Relaxed structures from a DFT study of an adlayer of atomic Ir on Ir(111)

They can include metastable forms and reference structures, such as a clean host or a free molecule. Learned potentials proposed many of the starting structures, and made any amorphous part.

A slab (Ir97), relaxed in rev-vdW-DF2 with the first 64 atoms held:
97
Lattice="10.9144 0 0 -5.4572 9.4522 0 0 0 27.5" pbc="T T F"
Ir 1.364 0.788 6
Ir 4.093 0.788 6
Ir 6.822 0.788 6
Ir 9.55 0.788 6
Ir 0 3.151 6
Ir 2.729 3.151 6
Ir 5.457 3.151 6
Ir 8.186 3.151 6
Ir -1.364 5.514 6
Ir 1.364 5.514 6
Ir 4.093 5.514 6
Ir 6.822 5.514 6
Ir -2.729 7.877 6
Ir 0 7.877 6
Ir 2.729 7.877 6
Ir 5.457 7.877 6
Ir 0 0 8.228
Ir 2.729 0 8.228
Ir 5.457 0 8.228
Ir 8.186 0 8.228
Ir -1.364 2.363 8.228
Ir 1.364 2.363 8.228
Ir 4.093 2.363 8.228
Ir 6.822 2.363 8.228
Ir -2.729 4.726 8.228
Ir 0 4.726 8.228
Ir 2.729 4.726 8.228
Ir 5.457 4.726 8.228
Ir -4.093 7.089 8.228
Ir -1.364 7.089 8.228
Ir 1.364 7.089 8.228
Ir 4.093 7.089 8.228
Ir 0 1.575 10.456
Ir 2.729 1.575 10.456
Ir 5.457 1.575 10.456
Ir 8.186 1.575 10.456
Ir -1.364 3.938 10.456
Ir 1.364 3.938 10.456
Ir 4.093 3.938 10.456
Ir 6.822 3.938 10.456
Ir -2.729 6.301 10.456
Ir 0 6.301 10.456
Ir 2.729 6.301 10.456
Ir 5.457 6.301 10.456
Ir -4.093 8.665 10.456
Ir -1.364 8.665 10.456
Ir 1.364 8.665 10.456
Ir 4.093 8.665 10.456
Ir 1.364 0.788 12.684
Ir 4.093 0.788 12.684
Ir 6.822 0.788 12.684
Ir 9.55 0.788 12.684
Ir 0 3.151 12.684
Ir 2.729 3.151 12.684
Ir 5.457 3.151 12.684
Ir 8.186 3.151 12.684
Ir -1.364 5.514 12.684
Ir 1.364 5.514 12.684
Ir 4.093 5.514 12.684
Ir 6.822 5.514 12.684
Ir -2.729 7.877 12.684
Ir 0 7.877 12.684
Ir 2.729 7.877 12.684
Ir 5.457 7.877 12.684
Ir 5.46 0.007 14.893
Ir -1.357 2.359 14.892
Ir 1.368 2.361 14.89
Ir 4.102 2.378 14.916
Ir 6.824 2.375 14.911
Ir 0.002 4.727 14.9
Ir 2.745 4.723 14.913
Ir 5.461 4.724 14.926
Ir 8.177 4.718 14.911
Ir -1.369 7.084 14.893
Ir 1.371 7.085 14.896
Ir 4.104 7.077 14.913
Ir 6.813 7.074 14.916
Ir -5.453 9.45 14.89
Ir -2.726 9.451 14.899
Ir 2.729 9.45 14.9
Ir 5.471 1.546 17.083
Ir 0.015 1.567 17.081
Ir 2.73 1.56 17.081
Ir 8.208 1.552 17.083
Ir -1.333 3.931 17.083
Ir 1.357 3.928 17.081
Ir -2.696 6.304 17.083
Ir 0.005 6.304 17.084
Ir 2.711 6.312 17.084
Ir -4.079 8.671 17.081
Ir -1.353 8.658 17.082
Ir 1.364 8.659 17.084
Ir 4.098 8.676 17.081
Ir 3.983 3.868 17.163
Ir 6.959 3.859 17.162
Ir 5.463 6.432 17.163
Ir 5.475 4.715 18.91

A slab (Ir97), relaxed in rev-vdW-DF2 with the first 64 atoms held:
97
Lattice="10.9144 0 0 -5.4572 9.4522 0 0 0 27.5" pbc="T T F"
Ir 1.364 0.788 6
Ir 4.093 0.788 6
Ir 6.822 0.788 6
Ir 9.55 0.788 6
Ir 0 3.151 6
Ir 2.729 3.151 6
Ir 5.457 3.151 6
Ir 8.186 3.151 6
Ir -1.364 5.514 6
Ir 1.364 5.514 6
Ir 4.093 5.514 6
Ir 6.822 5.514 6
Ir -2.729 7.877 6
Ir 0 7.877 6
Ir 2.729 7.877 6
Ir 5.457 7.877 6
Ir 0 0 8.228
Ir 2.729 0 8.228
Ir 5.457 0 8.228
Ir 8.186 0 8.228
Ir -1.364 2.363 8.228
Ir 1.364 2.363 8.228
Ir 4.093 2.363 8.228
Ir 6.822 2.363 8.228
Ir -2.729 4.726 8.228
Ir 0 4.726 8.228
Ir 2.729 4.726 8.228
Ir 5.457 4.726 8.228
Ir -4.093 7.089 8.228
Ir -1.364 7.089 8.228
Ir 1.364 7.089 8.228
Ir 4.093 7.089 8.228
Ir 0 1.575 10.456
Ir 2.729 1.575 10.456
Ir 5.457 1.575 10.456
Ir 8.186 1.575 10.456
Ir -1.364 3.938 10.456
Ir 1.364 3.938 10.456
Ir 4.093 3.938 10.456
Ir 6.822 3.938 10.456
Ir -2.729 6.301 10.456
Ir 0 6.301 10.456
Ir 2.729 6.301 10.456
Ir 5.457 6.301 10.456
Ir -4.093 8.665 10.456
Ir -1.364 8.665 10.456
Ir 1.364 8.665 10.456
Ir 4.093 8.665 10.456
Ir 1.364 0.788 12.684
Ir 4.093 0.788 12.684
Ir 6.822 0.788 12.684
Ir 9.55 0.788 12.684
Ir 0 3.151 12.684
Ir 2.729 3.151 12.684
Ir 5.457 3.151 12.684
Ir 8.186 3.151 12.684
Ir -1.364 5.514 12.684
Ir 1.364 5.514 12.684
Ir 4.093 5.514 12.684
Ir 6.822 5.514 12.684
Ir -2.729 7.877 12.684
Ir 0 7.877 12.684
Ir 2.729 7.877 12.684
Ir 5.457 7.877 12.684
Ir -1.363 2.362 14.888
Ir 1.367 2.363 14.891
Ir 4.1 2.358 14.9
Ir 6.821 2.357 14.903
Ir -2.724 4.73 14.903
Ir 0.005 4.742 14.91
Ir 2.732 4.728 14.9
Ir 5.459 4.725 14.894
Ir -4.085 7.086 14.9
Ir -1.35 7.096 14.916
Ir 1.356 7.094 14.917
Ir 4.093 7.085 14.9
Ir -2.716 9.445 14.908
Ir 0.001 9.436 14.916
Ir 2.717 9.44 14.91
Ir -5.456 9.45 14.891
Ir 0.004 1.573 17.072
Ir 2.729 1.575 17.075
Ir 5.465 1.597 17.085
Ir 8.2 1.567 17.075
Ir -1.35 3.93 17.075
Ir 1.37 3.925 17.074
Ir 4.108 3.93 17.084
Ir 6.831 3.933 17.087
Ir -2.744 6.284 17.085
Ir 2.773 6.276 17.089
Ir 5.472 6.292 17.084
Ir -4.093 8.664 17.075
Ir 4.107 8.667 17.074
Ir 0.024 6.197 17.192
Ir -1.458 8.719 17.204
Ir 1.467 8.696 17.192
Ir -0.012 7.884 18.988

A slab (Ir100), relaxed in rev-vdW-DF2 with the first 64 atoms held:
100
Lattice="10.9144 0 0 -5.4572 9.4522 0 0 0 27.5" pbc="T T F"
Ir 1.364 0.788 6
Ir 4.093 0.788 6
Ir 6.822 0.788 6
Ir 9.55 0.788 6
Ir 0 3.151 6
Ir 2.729 3.151 6
Ir 5.457 3.151 6
Ir 8.186 3.151 6
Ir -1.364 5.514 6
Ir 1.364 5.514 6
Ir 4.093 5.514 6
Ir 6.822 5.514 6
Ir -2.729 7.877 6
Ir 0 7.877 6
Ir 2.729 7.877 6
Ir 5.457 7.877 6
Ir 0 0 8.228
Ir 2.729 0 8.228
Ir 5.457 0 8.228
Ir 8.186 0 8.228
Ir -1.364 2.363 8.228
Ir 1.364 2.363 8.228
Ir 4.093 2.363 8.228
Ir 6.822 2.363 8.228
Ir -2.729 4.726 8.228
Ir 0 4.726 8.228
Ir 2.729 4.726 8.228
Ir 5.457 4.726 8.228
Ir -4.093 7.089 8.228
Ir -1.364 7.089 8.228
Ir 1.364 7.089 8.228
Ir 4.093 7.089 8.228
Ir 0 1.575 10.456
Ir 2.729 1.575 10.456
Ir 5.457 1.575 10.456
Ir 8.186 1.575 10.456
Ir -1.364 3.938 10.456
Ir 1.364 3.938 10.456
Ir 4.093 3.938 10.456
Ir 6.822 3.938 10.456
Ir -2.729 6.301 10.456
Ir 0 6.301 10.456
Ir 2.729 6.301 10.456
Ir 5.457 6.301 10.456
Ir -4.093 8.665 10.456
Ir -1.364 8.665 10.456
Ir 1.364 8.665 10.456
Ir 4.093 8.665 10.456
Ir 1.364 0.788 12.684
Ir 4.093 0.788 12.684
Ir 6.822 0.788 12.684
Ir 9.55 0.788 12.684
Ir 0 3.151 12.684
Ir 2.729 3.151 12.684
Ir 5.457 3.151 12.684
Ir 8.186 3.151 12.684
Ir -1.364 5.514 12.684
Ir 1.364 5.514 12.684
Ir 4.093 5.514 12.684
Ir 6.822 5.514 12.684
Ir -2.729 7.877 12.684
Ir 0 7.877 12.684
Ir 2.729 7.877 12.684
Ir 5.457 7.877 12.684
Ir 10.903 0.006 14.922
Ir -1.364 2.361 14.915
Ir 1.353 2.369 14.922
Ir 4.102 2.357 14.883
Ir 6.841 2.351 14.896
Ir -2.709 4.714 14.896
Ir 0.001 4.724 14.915
Ir 2.717 4.732 14.922
Ir 5.466 4.72 14.883
Ir -4.084 7.083 14.883
Ir -1.345 7.077 14.896
Ir 1.365 7.087 14.915
Ir 4.081 7.095 14.922
Ir -2.72 9.446 14.883
Ir 0.019 9.44 14.896
Ir 2.729 9.45 14.915
Ir 2.788 1.539 17.067
Ir 5.475 1.563 17.067
Ir 4.153 3.902 17.067
Ir 6.84 3.926 17.067
Ir -2.711 6.289 17.067
Ir 5.517 6.265 17.067
Ir -4.033 8.629 17.067
Ir -1.346 8.652 17.067
Ir 0.114 1.509 17.195
Ir 8.141 1.597 17.165
Ir 1.478 3.872 17.195
Ir -1.409 3.96 17.165
Ir 2.842 6.235 17.195
Ir -0.045 6.323 17.165
Ir 4.207 8.598 17.195
Ir 1.319 8.686 17.165
Ir 9.403 0.872 19.131
Ir -0.147 3.236 19.131
Ir 1.216 5.598 19.131
Ir 2.582 7.963 19.131

A slab (Ir100), relaxed in rev-vdW-DF2 with the first 64 atoms held:
100
Lattice="10.9144 0 0 -5.4572 9.4522 0 0 0 27.5" pbc="T T F"
Ir 1.364 0.788 6
Ir 4.093 0.788 6
Ir 6.822 0.788 6
Ir 9.55 0.788 6
Ir 0 3.151 6
Ir 2.729 3.151 6
Ir 5.457 3.151 6
Ir 8.186 3.151 6
Ir -1.364 5.514 6
Ir 1.364 5.514 6
Ir 4.093 5.514 6
Ir 6.822 5.514 6
Ir -2.729 7.877 6
Ir 0 7.877 6
Ir 2.729 7.877 6
Ir 5.457 7.877 6
Ir 0 0 8.228
Ir 2.729 0 8.228
Ir 5.457 0 8.228
Ir 8.186 0 8.228
Ir -1.364 2.363 8.228
Ir 1.364 2.363 8.228
Ir 4.093 2.363 8.228
Ir 6.822 2.363 8.228
Ir -2.729 4.726 8.228
Ir 0 4.726 8.228
Ir 2.729 4.726 8.228
Ir 5.457 4.726 8.228
Ir -4.093 7.089 8.228
Ir -1.364 7.089 8.228
Ir 1.364 7.089 8.228
Ir 4.093 7.089 8.228
Ir 0 1.575 10.456
Ir 2.729 1.575 10.456
Ir 5.457 1.575 10.456
Ir 8.186 1.575 10.456
Ir -1.364 3.938 10.456
Ir 1.364 3.938 10.456
Ir 4.093 3.938 10.456
Ir 6.822 3.938 10.456
Ir -2.729 6.301 10.456
Ir 0 6.301 10.456
Ir 2.729 6.301 10.456
Ir 5.457 6.301 10.456
Ir -4.093 8.665 10.456
Ir -1.364 8.665 10.456
Ir 1.364 8.665 10.456
Ir 4.093 8.665 10.456
Ir 1.364 0.788 12.684
Ir 4.093 0.788 12.684
Ir 6.822 0.788 12.684
Ir 9.55 0.788 12.684
Ir 0 3.151 12.684
Ir 2.729 3.151 12.684
Ir 5.457 3.151 12.684
Ir 8.186 3.151 12.684
Ir -1.364 5.514 12.684
Ir 1.364 5.514 12.684
Ir 4.093 5.514 12.684
Ir 6.822 5.514 12.684
Ir -2.729 7.877 12.684
Ir 0 7.877 12.684
Ir 2.729 7.877 12.684
Ir 5.457 7.877 12.684
Ir 5.476 0.01 14.916
Ir 8.189 0.003 14.925
Ir 9.541 2.349 14.901
Ir 1.364 2.362 14.88
Ir 4.112 2.373 14.916
Ir 6.825 2.366 14.925
Ir 0 4.725 14.88
Ir 2.747 4.736 14.916
Ir 5.461 4.729 14.926
Ir 8.177 4.713 14.902
Ir -1.365 7.088 14.88
Ir 1.383 7.099 14.916
Ir 4.097 7.092 14.925
Ir 6.813 7.076 14.902
Ir 5.448 9.439 14.902
Ir -2.729 9.451 14.88
Ir 5.378 1.519 17.147
Ir 0.04 1.582 17.072
Ir 2.717 1.562 17.067
Ir -1.325 3.945 17.072
Ir 1.353 3.925 17.067
Ir 4.013 3.882 17.146
Ir 2.649 6.245 17.147
Ir -2.689 6.308 17.073
Ir -0.011 6.288 17.065
Ir 1.284 8.607 17.147
Ir -4.053 8.671 17.072
Ir -1.376 8.651 17.065
Ir 8.271 1.611 17.169
Ir 6.906 3.974 17.169
Ir 5.541 6.337 17.168
Ir 4.177 8.7 17.169
Ir 6.658 2.257 19.105
Ir 5.293 4.62 19.105
Ir 3.929 6.985 19.105
Ir 2.565 9.347 19.105

A slab (Ir102), relaxed in rev-vdW-DF2 with the first 64 atoms held:
102
Lattice="10.9144 0 0 -5.4572 9.4522 0 0 0 27.5" pbc="T T F"
Ir 1.364 0.788 6
Ir 4.093 0.788 6
Ir 6.822 0.788 6
Ir 9.55 0.788 6
Ir 0 3.151 6
Ir 2.729 3.151 6
Ir 5.457 3.151 6
Ir 8.186 3.151 6
Ir -1.364 5.514 6
Ir 1.364 5.514 6
Ir 4.093 5.514 6
Ir 6.822 5.514 6
Ir -2.729 7.877 6
Ir 0 7.877 6
Ir 2.729 7.877 6
Ir 5.457 7.877 6
Ir 0 0 8.228
Ir 2.729 0 8.228
Ir 5.457 0 8.228
Ir 8.186 0 8.228
Ir -1.364 2.363 8.228
Ir 1.364 2.363 8.228
Ir 4.093 2.363 8.228
Ir 6.822 2.363 8.228
Ir -2.729 4.726 8.228
Ir 0 4.726 8.228
Ir 2.729 4.726 8.228
Ir 5.457 4.726 8.228
Ir -4.093 7.089 8.228
Ir -1.364 7.089 8.228
Ir 1.364 7.089 8.228
Ir 4.093 7.089 8.228
Ir 0 1.575 10.456
Ir 2.729 1.575 10.456
Ir 5.457 1.575 10.456
Ir 8.186 1.575 10.456
Ir -1.364 3.938 10.456
Ir 1.364 3.938 10.456
Ir 4.093 3.938 10.456
Ir 6.822 3.938 10.456
Ir -2.729 6.301 10.456
Ir 0 6.301 10.456
Ir 2.729 6.301 10.456
Ir 5.457 6.301 10.456
Ir -4.093 8.665 10.456
Ir -1.364 8.665 10.456
Ir 1.364 8.665 10.456
Ir 4.093 8.665 10.456
Ir 1.364 0.788 12.684
Ir 4.093 0.788 12.684
Ir 6.822 0.788 12.684
Ir 9.55 0.788 12.684
Ir 0 3.151 12.684
Ir 2.729 3.151 12.684
Ir 5.457 3.151 12.684
Ir 8.186 3.151 12.684
Ir -1.364 5.514 12.684
Ir 1.364 5.514 12.684
Ir 4.093 5.514 12.684
Ir 6.822 5.514 12.684
Ir -2.729 7.877 12.684
Ir 0 7.877 12.684
Ir 2.729 7.877 12.684
Ir 5.457 7.877 12.684
Ir 5.459 0.002 14.922
Ir 8.19 0.002 14.922
Ir -1.356 2.352 14.919
Ir 1.366 2.356 14.909
Ir 4.091 2.353 14.92
Ir 6.826 2.352 14.936
Ir -2.726 4.732 14.886
Ir 0.007 4.738 14.891
Ir 2.732 4.739 14.891
Ir 5.458 4.731 14.885
Ir -4.089 7.097 14.908
Ir -1.349 7.094 14.922
Ir 1.368 7.101 14.93
Ir 4.088 7.093 14.92
Ir -5.455 9.446 14.899
Ir -2.724 9.447 14.897
Ir -1.352 3.973 17.069
Ir 1.368 3.978 17.066
Ir 4.092 3.969 17.076
Ir 6.825 3.971 17.086
Ir -2.735 6.284 17.084
Ir 5.489 6.283 17.083
Ir -4.082 8.604 17.145
Ir -1.415 8.628 17.115
Ir 4.163 8.623 17.112
Ir 1.374 8.691 17.068
Ir 0.013 1.636 17.168
Ir 2.732 1.631 17.158
Ir 5.454 1.674 17.183
Ir 8.206 1.677 17.191
Ir -0.003 6.262 17.181
Ir 2.761 6.259 17.18
Ir 1.37 0.627 19.145
Ir 4.026 0.6 19.21
Ir 9.623 0.598 19.206
Ir 6.83 0.762 19.233
Ir 0.077 7.974 19.182
Ir 2.66 7.969 19.178

A slab (Ir102), relaxed in rev-vdW-DF2 with the first 64 atoms held:
102
Lattice="10.9144 0 0 -5.4572 9.4522 0 0 0 27.5" pbc="T T F"
Ir 1.364 0.788 6
Ir 4.093 0.788 6
Ir 6.822 0.788 6
Ir 9.55 0.788 6
Ir 0 3.151 6
Ir 2.729 3.151 6
Ir 5.457 3.151 6
Ir 8.186 3.151 6
Ir -1.364 5.514 6
Ir 1.364 5.514 6
Ir 4.093 5.514 6
Ir 6.822 5.514 6
Ir -2.729 7.877 6
Ir 0 7.877 6
Ir 2.729 7.877 6
Ir 5.457 7.877 6
Ir 0 0 8.228
Ir 2.729 0 8.228
Ir 5.457 0 8.228
Ir 8.186 0 8.228
Ir -1.364 2.363 8.228
Ir 1.364 2.363 8.228
Ir 4.093 2.363 8.228
Ir 6.822 2.363 8.228
Ir -2.729 4.726 8.228
Ir 0 4.726 8.228
Ir 2.729 4.726 8.228
Ir 5.457 4.726 8.228
Ir -4.093 7.089 8.228
Ir -1.364 7.089 8.228
Ir 1.364 7.089 8.228
Ir 4.093 7.089 8.228
Ir 0 1.575 10.456
Ir 2.729 1.575 10.456
Ir 5.457 1.575 10.456
Ir 8.186 1.575 10.456
Ir -1.364 3.938 10.456
Ir 1.364 3.938 10.456
Ir 4.093 3.938 10.456
Ir 6.822 3.938 10.456
Ir -2.729 6.301 10.456
Ir 0 6.301 10.456
Ir 2.729 6.301 10.456
Ir 5.457 6.301 10.456
Ir -4.093 8.665 10.456
Ir -1.364 8.665 10.456
Ir 1.364 8.665 10.456
Ir 4.093 8.665 10.456
Ir 1.364 0.788 12.684
Ir 4.093 0.788 12.684
Ir 6.822 0.788 12.684
Ir 9.55 0.788 12.684
Ir 0 3.151 12.684
Ir 2.729 3.151 12.684
Ir 5.457 3.151 12.684
Ir 8.186 3.151 12.684
Ir -1.364 5.514 12.684
Ir 1.364 5.514 12.684
Ir 4.093 5.514 12.684
Ir 6.822 5.514 12.684
Ir -2.729 7.877 12.684
Ir 0 7.877 12.684
Ir 2.729 7.877 12.684
Ir 5.457 7.877 12.684
Ir 5.46 0.005 14.898
Ir 8.185 0.002 14.918
Ir -1.357 2.352 14.921
Ir 1.375 2.355 14.914
Ir 4.087 2.363 14.915
Ir 6.814 2.361 14.918
Ir -2.726 4.727 14.886
Ir 0.004 4.73 14.895
Ir 2.732 4.746 14.908
Ir 5.459 4.746 14.908
Ir -1.353 7.084 14.918
Ir 1.368 7.091 14.929
Ir 4.093 7.097 14.914
Ir 6.818 7.087 14.922
Ir -2.723 9.445 14.902
Ir 5.458 9.446 14.894
Ir 0.022 1.612 17.144
Ir 5.444 1.671 17.15
Ir -1.353 3.934 17.077
Ir 1.378 3.961 17.079
Ir 4.093 3.977 17.081
Ir 6.827 3.967 17.089
Ir -2.714 6.265 17.088
Ir -4.067 8.629 17.094
Ir -1.373 8.599 17.089
Ir 1.374 8.677 17.067
Ir 4.119 8.729 17.083
Ir 2.73 1.614 17.175
Ir 8.189 1.632 17.152
Ir -0.002 6.23 17.184
Ir 2.749 6.278 17.161
Ir 5.488 6.271 17.189
Ir 1.496 0.498 19.223
Ir 4.066 0.55 19.177
Ir 6.725 0.725 19.196
Ir 0.157 7.86 19.184
Ir 5.289 8.027 19.203
Ir 2.802 8.072 19.197

A slab (Ir102), relaxed in rev-vdW-DF2 with the first 64 atoms held:
102
Lattice="10.9144 0 0 -5.4572 9.4522 0 0 0 27.5" pbc="T T F"
Ir 1.364 0.788 6
Ir 4.093 0.788 6
Ir 6.822 0.788 6
Ir 9.55 0.788 6
Ir 0 3.151 6
Ir 2.729 3.151 6
Ir 5.457 3.151 6
Ir 8.186 3.151 6
Ir -1.364 5.514 6
Ir 1.364 5.514 6
Ir 4.093 5.514 6
Ir 6.822 5.514 6
Ir -2.729 7.877 6
Ir 0 7.877 6
Ir 2.729 7.877 6
Ir 5.457 7.877 6
Ir 0 0 8.228
Ir 2.729 0 8.228
Ir 5.457 0 8.228
Ir 8.186 0 8.228
Ir -1.364 2.363 8.228
Ir 1.364 2.363 8.228
Ir 4.093 2.363 8.228
Ir 6.822 2.363 8.228
Ir -2.729 4.726 8.228
Ir 0 4.726 8.228
Ir 2.729 4.726 8.228
Ir 5.457 4.726 8.228
Ir -4.093 7.089 8.228
Ir -1.364 7.089 8.228
Ir 1.364 7.089 8.228
Ir 4.093 7.089 8.228
Ir 0 1.575 10.456
Ir 2.729 1.575 10.456
Ir 5.457 1.575 10.456
Ir 8.186 1.575 10.456
Ir -1.364 3.938 10.456
Ir 1.364 3.938 10.456
Ir 4.093 3.938 10.456
Ir 6.822 3.938 10.456
Ir -2.729 6.301 10.456
Ir 0 6.301 10.456
Ir 2.729 6.301 10.456
Ir 5.457 6.301 10.456
Ir -4.093 8.665 10.456
Ir -1.364 8.665 10.456
Ir 1.364 8.665 10.456
Ir 4.093 8.665 10.456
Ir 1.364 0.788 12.684
Ir 4.093 0.788 12.684
Ir 6.822 0.788 12.684
Ir 9.55 0.788 12.684
Ir 0 3.151 12.684
Ir 2.729 3.151 12.684
Ir 5.457 3.151 12.684
Ir 8.186 3.151 12.684
Ir -1.364 5.514 12.684
Ir 1.364 5.514 12.684
Ir 4.093 5.514 12.684
Ir 6.822 5.514 12.684
Ir -2.729 7.877 12.684
Ir 0 7.877 12.684
Ir 2.729 7.877 12.684
Ir 5.457 7.877 12.684
Ir 1.366 2.366 14.887
Ir 4.108 2.356 14.899
Ir 6.822 2.354 14.907
Ir 9.539 2.354 14.899
Ir -2.726 4.741 14.905
Ir 0.003 4.737 14.905
Ir 2.739 4.737 14.906
Ir 5.467 4.74 14.908
Ir -4.091 7.09 14.9
Ir -1.367 7.08 14.926
Ir 1.366 7.071 14.935
Ir 4.101 7.081 14.925
Ir -2.727 9.442 14.91
Ir 0.004 9.44 14.918
Ir 2.732 9.44 14.917
Ir 5.461 9.441 14.906
Ir 0.021 1.603 17.081
Ir 2.717 1.606 17.077
Ir -1.355 3.909 17.078
Ir 1.379 3.908 17.085
Ir 4.109 3.912 17.088
Ir 6.836 3.915 17.081
Ir 1.373 8.643 17.05
Ir -1.416 8.721 17.093
Ir 4.163 8.717 17.093
Ir -4.083 8.76 17.128
Ir 5.455 1.645 17.169
Ir 8.202 1.643 17.174
Ir -2.721 6.226 17.183
Ir -0.001 6.199 17.18
Ir 2.751 6.202 17.172
Ir 5.472 6.229 17.178
Ir -4.087 7.278 19.127
Ir 0.08 9.365 19.15
Ir 1.378 7.125 19.214
Ir -1.43 7.309 19.187
Ir 4.171 7.31 19.189
Ir 2.662 9.371 19.153

A slab (Ir102), relaxed in rev-vdW-DF2 with the first 64 atoms held:
102
Lattice="10.9144 0 0 -5.4572 9.4522 0 0 0 27.5" pbc="T T F"
Ir 1.364 0.788 6
Ir 4.093 0.788 6
Ir 6.822 0.788 6
Ir 9.55 0.788 6
Ir 0 3.151 6
Ir 2.729 3.151 6
Ir 5.457 3.151 6
Ir 8.186 3.151 6
Ir -1.364 5.514 6
Ir 1.364 5.514 6
Ir 4.093 5.514 6
Ir 6.822 5.514 6
Ir -2.729 7.877 6
Ir 0 7.877 6
Ir 2.729 7.877 6
Ir 5.457 7.877 6
Ir 0 0 8.228
Ir 2.729 0 8.228
Ir 5.457 0 8.228
Ir 8.186 0 8.228
Ir -1.364 2.363 8.228
Ir 1.364 2.363 8.228
Ir 4.093 2.363 8.228
Ir 6.822 2.363 8.228
Ir -2.729 4.726 8.228
Ir 0 4.726 8.228
Ir 2.729 4.726 8.228
Ir 5.457 4.726 8.228
Ir -4.093 7.089 8.228
Ir -1.364 7.089 8.228
Ir 1.364 7.089 8.228
Ir 4.093 7.089 8.228
Ir 0 1.575 10.456
Ir 2.729 1.575 10.456
Ir 5.457 1.575 10.456
Ir 8.186 1.575 10.456
Ir -1.364 3.938 10.456
Ir 1.364 3.938 10.456
Ir 4.093 3.938 10.456
Ir 6.822 3.938 10.456
Ir -2.729 6.301 10.456
Ir 0 6.301 10.456
Ir 2.729 6.301 10.456
Ir 5.457 6.301 10.456
Ir -4.093 8.665 10.456
Ir -1.364 8.665 10.456
Ir 1.364 8.665 10.456
Ir 4.093 8.665 10.456
Ir 1.364 0.788 12.684
Ir 4.093 0.788 12.684
Ir 6.822 0.788 12.684
Ir 9.55 0.788 12.684
Ir 0 3.151 12.684
Ir 2.729 3.151 12.684
Ir 5.457 3.151 12.684
Ir 8.186 3.151 12.684
Ir -1.364 5.514 12.684
Ir 1.364 5.514 12.684
Ir 4.093 5.514 12.684
Ir 6.822 5.514 12.684
Ir -2.729 7.877 12.684
Ir 0 7.877 12.684
Ir 2.729 7.877 12.684
Ir 5.457 7.877 12.684
Ir 2.732 0.002 14.923
Ir 8.19 0.002 14.923
Ir 1.362 2.351 14.922
Ir 4.097 2.353 14.918
Ir 6.819 2.351 14.922
Ir 9.554 2.353 14.918
Ir -2.726 4.731 14.886
Ir 0.003 4.735 14.894
Ir 2.732 4.731 14.886
Ir 5.46 4.735 14.894
Ir -4.092 7.097 14.919
Ir -1.359 7.098 14.919
Ir 1.365 7.097 14.919
Ir 4.099 7.098 14.919
Ir -5.454 9.451 14.899
Ir 0.003 9.451 14.899
Ir -1.357 3.967 17.077
Ir 1.365 3.965 17.076
Ir 4.101 3.967 17.077
Ir 6.823 3.965 17.076
Ir -2.715 6.269 17.09
Ir 2.742 6.269 17.09
Ir -4.056 8.625 17.106
Ir -1.385 8.626 17.108
Ir 1.401 8.625 17.106
Ir 4.072 8.626 17.108
Ir 2.737 1.632 17.158
Ir 8.194 1.632 17.158
Ir 0.004 1.656 17.188
Ir 5.462 1.656 17.188
Ir 0.015 6.265 17.171
Ir 5.473 6.265 17.171
Ir 1.445 0.644 19.203
Ir 4.012 0.638 19.204
Ir 6.902 0.644 19.203
Ir 9.469 0.638 19.204
Ir 0.002 8.015 19.175
Ir 5.46 8.015 19.175

A slab (Ir104), relaxed in rev-vdW-DF2 with the first 64 atoms held:
104
Lattice="10.9144 0 0 -5.4572 9.4522 0 0 0 27.5" pbc="T T F"
Ir 1.364 0.788 6
Ir 4.093 0.788 6
Ir 6.822 0.788 6
Ir 9.55 0.788 6
Ir 0 3.151 6
Ir 2.729 3.151 6
Ir 5.457 3.151 6
Ir 8.186 3.151 6
Ir -1.364 5.514 6
Ir 1.364 5.514 6
Ir 4.093 5.514 6
Ir 6.822 5.514 6
Ir -2.729 7.877 6
Ir 0 7.877 6
Ir 2.729 7.877 6
Ir 5.457 7.877 6
Ir 0 0 8.228
Ir 2.729 0 8.228
Ir 5.457 0 8.228
Ir 8.186 0 8.228
Ir -1.364 2.363 8.228
Ir 1.364 2.363 8.228
Ir 4.093 2.363 8.228
Ir 6.822 2.363 8.228
Ir -2.729 4.726 8.228
Ir 0 4.726 8.228
Ir 2.729 4.726 8.228
Ir 5.457 4.726 8.228
Ir -4.093 7.089 8.228
Ir -1.364 7.089 8.228
Ir 1.364 7.089 8.228
Ir 4.093 7.089 8.228
Ir 0 1.575 10.456
Ir 2.729 1.575 10.456
Ir 5.457 1.575 10.456
Ir 8.186 1.575 10.456
Ir -1.364 3.938 10.456
Ir 1.364 3.938 10.456
Ir 4.093 3.938 10.456
Ir 6.822 3.938 10.456
Ir -2.729 6.301 10.456
Ir 0 6.301 10.456
Ir 2.729 6.301 10.456
Ir 5.457 6.301 10.456
Ir -4.093 8.665 10.456
Ir -1.364 8.665 10.456
Ir 1.364 8.665 10.456
Ir 4.093 8.665 10.456
Ir 1.364 0.788 12.684
Ir 4.093 0.788 12.684
Ir 6.822 0.788 12.684
Ir 9.55 0.788 12.684
Ir 0 3.151 12.684
Ir 2.729 3.151 12.684
Ir 5.457 3.151 12.684
Ir 8.186 3.151 12.684
Ir -1.364 5.514 12.684
Ir 1.364 5.514 12.684
Ir 4.093 5.514 12.684
Ir 6.822 5.514 12.684
Ir -2.729 7.877 12.684
Ir 0 7.877 12.684
Ir 2.729 7.877 12.684
Ir 5.457 7.877 12.684
Ir 0.001 0 14.914
Ir 2.729 0 14.914
Ir 5.458 0 14.914
Ir 8.186 0 14.914
Ir -1.362 2.357 14.918
Ir 1.367 2.357 14.918
Ir 4.095 2.357 14.918
Ir 6.824 2.357 14.918
Ir -2.724 4.738 14.89
Ir 0.004 4.737 14.89
Ir 2.733 4.737 14.89
Ir 5.462 4.737 14.89
Ir -4.09 7.085 14.93
Ir -1.361 7.085 14.93
Ir 1.368 7.085 14.93
Ir 4.096 7.085 14.93
Ir -1.36 3.967 17.078
Ir 1.368 3.967 17.078
Ir 4.097 3.967 17.078
Ir 6.826 3.967 17.078
Ir -4.084 8.638 17.075
Ir -1.355 8.638 17.075
Ir 1.374 8.638 17.075
Ir 4.102 8.638 17.075
Ir 0.007 1.658 17.172
Ir 2.735 1.658 17.172
Ir 5.464 1.658 17.172
Ir 8.192 1.658 17.172
Ir -2.721 6.244 17.178
Ir 0.007 6.244 17.178
Ir 2.736 6.244 17.178
Ir 5.464 6.244 17.178
Ir 1.369 0.691 19.226
Ir 4.098 0.691 19.226
Ir 6.826 0.691 19.226
Ir 9.555 0.691 19.226
Ir -2.724 7.938 19.219
Ir 0.005 7.938 19.219
Ir 2.733 7.938 19.219
Ir 5.462 7.938 19.219
